Relaxed structures from a DFT study of the reaction Si2H6(g) → SiH3* + SiH3* (dissociative adsorption) at the two atoms of one dimer (bare Si and bare Si) on otherwise H-covered Si(001)-2×1, with one C atom in the nearest like top site that isn't bonded to the site

They can include metastable forms and reference structures, such as a clean host or a free molecule. Learned potentials proposed many of the starting structures, and made any amorphous part.

A slab (CH52Si113), relaxed in r2SCAN+rVV10 with the first 64 atoms held:
166
Lattice="15.3748 0 0 0 15.3748 0 0 0 27.5" pbc="T T F"
H 1.922 0.789 6
H 5.766 0.789 6
H 9.609 0.789 6
H 13.453 0.789 6
H 1.922 3.055 6
H 5.766 3.055 6
H 9.609 3.055 6
H 13.453 3.055 6
H 1.922 4.633 6
H 5.766 4.633 6
H 9.609 4.633 6
H 13.453 4.633 6
H 1.922 6.899 6
H 5.766 6.899 6
H 9.609 6.899 6
H 13.453 6.899 6
H 1.922 8.476 6
H 5.766 8.476 6
H 9.609 8.476 6
H 13.453 8.476 6
H 1.922 10.742 6
H 5.766 10.742 6
H 9.609 10.742 6
H 13.453 10.742 6
H 1.922 12.32 6
H 5.766 12.32 6
H 9.609 12.32 6
H 13.453 12.32 6
H 1.922 14.586 6
H 5.766 14.586 6
H 9.609 14.586 6
H 13.453 14.586 6
Si 1.922 1.922 6.968
Si 5.766 1.922 6.968
Si 9.609 1.922 6.968
Si 13.453 1.922 6.968
Si 1.922 5.766 6.968
Si 5.766 5.766 6.968
Si 9.609 5.766 6.968
Si 13.453 5.766 6.968
Si 1.922 9.609 6.968
Si 5.766 9.609 6.968
Si 9.609 9.609 6.968
Si 13.453 9.609 6.968
Si 1.922 13.453 6.968
Si 5.766 13.453 6.968
Si 9.609 13.453 6.968
Si 13.453 13.453 6.968
Si 0 1.922 8.327
Si 3.844 1.922 8.327
Si 7.687 1.922 8.327
Si 11.531 1.922 8.327
Si 0 5.766 8.327
Si 3.844 5.766 8.327
Si 7.687 5.766 8.327
Si 11.531 5.766 8.327
Si 0 9.609 8.327
Si 3.844 9.609 8.327
Si 7.687 9.609 8.327
Si 11.531 9.609 8.327
Si 0 13.453 8.327
Si 3.844 13.453 8.327
Si 7.687 13.453 8.327
Si 11.531 13.453 8.327
Si 3.887 0.006 9.696
Si 11.57 -0.001 9.681
Si 15.34 0.003 9.69
Si 3.864 3.844 9.675
Si 7.64 3.841 9.667
Si 11.582 3.844 9.662
Si 15.341 3.845 9.685
Si 3.888 7.68 9.698
Si 7.652 7.689 9.684
Si 11.573 7.689 9.685
Si 15.337 7.684 9.694
Si 3.877 11.531 9.688
Si 7.649 11.533 9.683
Si 11.559 11.533 9.688
Si 15.337 11.53 9.689
Si 7.645 15.373 9.678
Si 9.615 3.836 10.89
Si 9.611 7.719 10.943
Si 9.604 15.352 10.93
Si 1.925 0.002 10.961
Si 1.919 3.843 10.96
Si 1.925 7.683 10.964
Si 1.921 11.528 10.962
Si 9.598 11.547 10.957
Si 13.448 0.01 11.139
Si 5.749 3.839 11.105
Si 13.451 3.849 11.127
Si 5.768 11.531 11.135
Si 13.446 11.528 11.137
Si 5.782 0.021 11.154
Si 5.787 7.663 11.155
Si 13.447 7.677 11.152
Si 9.623 1.913 12.19
Si 9.652 5.767 12.191
Si 1.927 1.923 12.279
Si 1.925 5.761 12.281
Si 1.924 9.606 12.28
Si 9.628 9.628 12.277
Si 1.922 13.452 12.276
Si 9.605 13.463 12.281
Si 13.438 1.945 12.54
Si 5.767 9.598 12.536
Si 13.438 9.606 12.548
Si 5.772 13.46 12.536
Si 13.449 13.458 12.533
Si 5.807 1.968 12.557
Si 5.8 5.713 12.556
Si 13.422 5.743 12.561
Si 11.373 1.947 13.742
Si 7.9 2.145 13.74
Si 7.891 5.47 13.732
Si 0.106 1.925 13.77
Si 3.748 1.93 13.771
Si 3.744 5.75 13.779
Si 0.102 5.757 13.77
Si 11.359 5.77 13.79
Si 0.106 9.607 13.77
Si 3.736 9.604 13.781
Si 7.798 9.595 13.777
Si 11.408 9.57 13.802
Si 0.109 13.453 13.77
Si 3.736 13.453 13.769
Si 7.798 13.516 13.783
Si 11.417 13.464 13.775
C 8.454 3.822 14.588
Si 8.723 7.543 14.555
Si 10.424 3.84 14.822
Si 0.721 0.002 14.986
Si 3.131 0.004 14.985
Si 10.806 0.029 14.973
Si 8.404 0.139 14.967
Si 0.712 3.841 14.996
Si 3.116 3.837 15.001
Si 0.709 7.681 14.985
Si 3.114 7.676 14.985
Si 0.717 11.53 14.989
Si 3.126 11.532 14.993
Si 10.831 11.53 14.989
Si 8.424 11.552 14.995
Si 10.927 7.664 15.138
H 8.058 3.834 15.612
H 5.83 5.778 15.934
H 5.849 9.241 16.203
H 10.648 3.813 16.297
H 0.191 0.002 16.382
H 3.662 0.001 16.381
H 7.874 0.12 16.365
H 11.349 0.059 16.363
H 0.174 3.839 16.389
H 3.65 3.835 16.396
H 0.188 7.681 16.383
H 3.622 7.67 16.393
H 0.184 11.531 16.384
H 3.66 11.534 16.388
H 7.882 11.54 16.386
H 11.348 11.548 16.389
Si 6.26 6.242 17.281
Si 6.475 8.581 17.379
H 7.91 8.965 17.423
H 7.563 5.591 17.586
H 5.255 5.778 18.271
H 5.808 9.08 18.61

A slab (CH52Si113), relaxed in r2SCAN+rVV10 with the first 64 atoms held:
166
Lattice="15.3748 0 0 0 15.3748 0 0 0 27.5" pbc="T T F"
H 1.922 0.789 6
H 5.766 0.789 6
H 9.609 0.789 6
H 13.453 0.789 6
H 1.922 3.055 6
H 5.766 3.055 6
H 9.609 3.055 6
H 13.453 3.055 6
H 1.922 4.633 6
H 5.766 4.633 6
H 9.609 4.633 6
H 13.453 4.633 6
H 1.922 6.899 6
H 5.766 6.899 6
H 9.609 6.899 6
H 13.453 6.899 6
H 1.922 8.476 6
H 5.766 8.476 6
H 9.609 8.476 6
H 13.453 8.476 6
H 1.922 10.742 6
H 5.766 10.742 6
H 9.609 10.742 6
H 13.453 10.742 6
H 1.922 12.32 6
H 5.766 12.32 6
H 9.609 12.32 6
H 13.453 12.32 6
H 1.922 14.586 6
H 5.766 14.586 6
H 9.609 14.586 6
H 13.453 14.586 6
Si 1.922 1.922 6.968
Si 5.766 1.922 6.968
Si 9.609 1.922 6.968
Si 13.453 1.922 6.968
Si 1.922 5.766 6.968
Si 5.766 5.766 6.968
Si 9.609 5.766 6.968
Si 13.453 5.766 6.968
Si 1.922 9.609 6.968
Si 5.766 9.609 6.968
Si 9.609 9.609 6.968
Si 13.453 9.609 6.968
Si 1.922 13.453 6.968
Si 5.766 13.453 6.968
Si 9.609 13.453 6.968
Si 13.453 13.453 6.968
Si 0 1.922 8.327
Si 3.844 1.922 8.327
Si 7.687 1.922 8.327
Si 11.531 1.922 8.327
Si 0 5.766 8.327
Si 3.844 5.766 8.327
Si 7.687 5.766 8.327
Si 11.531 5.766 8.327
Si 0 9.609 8.327
Si 3.844 9.609 8.327
Si 7.687 9.609 8.327
Si 11.531 9.609 8.327
Si 0 13.453 8.327
Si 3.844 13.453 8.327
Si 7.687 13.453 8.327
Si 11.531 13.453 8.327
Si 3.886 0.007 9.696
Si 11.564 -0.001 9.684
Si 15.337 0.003 9.692
Si 3.873 3.844 9.675
Si 7.651 3.844 9.673
Si 11.59 3.842 9.658
Si 15.351 3.844 9.682
Si 3.888 7.681 9.696
Si 7.641 7.689 9.681
Si 11.56 7.689 9.685
Si 15.339 7.684 9.691
Si 3.882 11.53 9.69
Si 7.652 11.531 9.687
Si 11.557 11.532 9.69
Si 15.34 11.531 9.687
Si 7.641 15.373 9.678
Si 9.636 3.836 10.896
Si 9.596 7.71 10.943
Si 9.596 15.35 10.934
Si 1.923 0.003 10.961
Si 1.927 3.845 10.96
Si 1.925 7.685 10.961
Si 1.922 11.531 10.959
Si 9.601 11.535 10.97
Si 13.443 0.01 11.142
Si 13.46 3.841 11.116
Si 5.755 3.851 11.109
Si 13.441 7.679 11.137
Si 5.773 11.525 11.142
Si 13.447 11.533 11.131
Si 5.78 0.024 11.154
Si 5.779 7.666 11.158
Si 9.614 1.913 12.195
Si 9.591 5.761 12.193
Si 1.927 1.925 12.279
Si 1.931 5.764 12.279
Si 1.922 9.608 12.275
Si 9.562 9.611 12.29
Si 1.919 13.454 12.274
Si 9.59 13.458 12.286
Si 13.435 1.946 12.543
Si 13.447 5.744 12.535
Si 5.784 9.596 12.548
Si 13.45 9.605 12.532
Si 5.769 13.462 12.532
Si 13.443 13.456 12.538
Si 5.804 1.975 12.552
Si 5.818 5.721 12.562
Si 11.365 1.944 13.744
Si 7.887 2.172 13.743
Si 11.374 5.699 13.727
Si 0.106 1.928 13.77
Si 3.748 1.933 13.77
Si 7.899 5.574 13.77
Si 0.111 5.76 13.772
Si 3.754 5.759 13.77
Si 7.792 9.486 13.829
Si 0.109 9.608 13.771
Si 3.738 9.605 13.767
Si 11.409 9.638 13.767
Si 0.107 13.455 13.77
Si 3.734 13.455 13.766
Si 7.785 13.508 13.792
Si 11.404 13.465 13.775
C 8.427 3.855 14.59
Si 10.521 7.657 14.67
Si 10.385 3.832 14.813
Si 0.721 0.004 14.986
Si 3.131 0.006 14.982
Si 10.79 0.03 14.977
Si 8.387 0.148 14.962
Si 0.719 3.843 14.996
Si 3.124 3.847 14.995
Si 0.721 7.684 14.987
Si 3.132 7.682 14.986
Si 0.719 11.533 14.988
Si 3.128 11.53 14.985
Si 8.359 11.512 14.989
Si 10.769 11.547 14.994
Si 8.228 7.525 15.196
H 8.038 3.852 15.618
H 10.663 3.839 16.279
H 11.343 7.475 16.253
H 0.19 0.004 16.382
H 3.66 0.002 16.379
H 7.866 0.127 16.363
H 11.332 0.055 16.368
H 0.178 3.845 16.388
H 3.658 3.844 16.39
H 0.184 7.683 16.381
H 3.657 7.687 16.384
H 0.185 11.531 16.382
H 3.66 11.533 16.38
H 7.867 11.538 16.401
H 11.325 11.546 16.38
H 10.172 9.357 17.278
H 9.002 5.322 17.526
Si 10.711 8.014 17.577
H 11.961 8.17 18.379
Si 9.197 6.459 18.451
H 7.92 7.129 18.777
H 9.802 5.941 19.712
